Relaxed surfaces of SrIr3Ge3 (I4/mmm)

Miller indices refer to the conventional cell with roughly a = 4.2 Å, c = 31.7 Å. A slab's termination, or an adsorbate's site, needn't be the most stable one. Unless it was free, the lattice is the bulk crystal's, which may come from another functional.

A (001) slab (6 Ge, 6 Ir and 2 Sr atoms), relaxed in r2SCAN:
14
Lattice="4.1629 0 0 0 4.1629 0 0 0 28.8385" pbc="T T F"
Ge 0 0 7.802
Ir 2.081 0 9.086
Ir 0 2.081 9.086
Ge 2.081 2.081 10.329
Sr 0 0 11.705
Ge 2.081 2.081 13.12
Ir 2.081 0 14.419
Ir 0 2.081 14.419
Ge 0 0 15.718
Sr 2.081 2.081 17.133
Ge 0 0 18.509
Ir 2.081 0 19.752
Ir 0 2.081 19.752
Ge 2.081 2.081 21.036
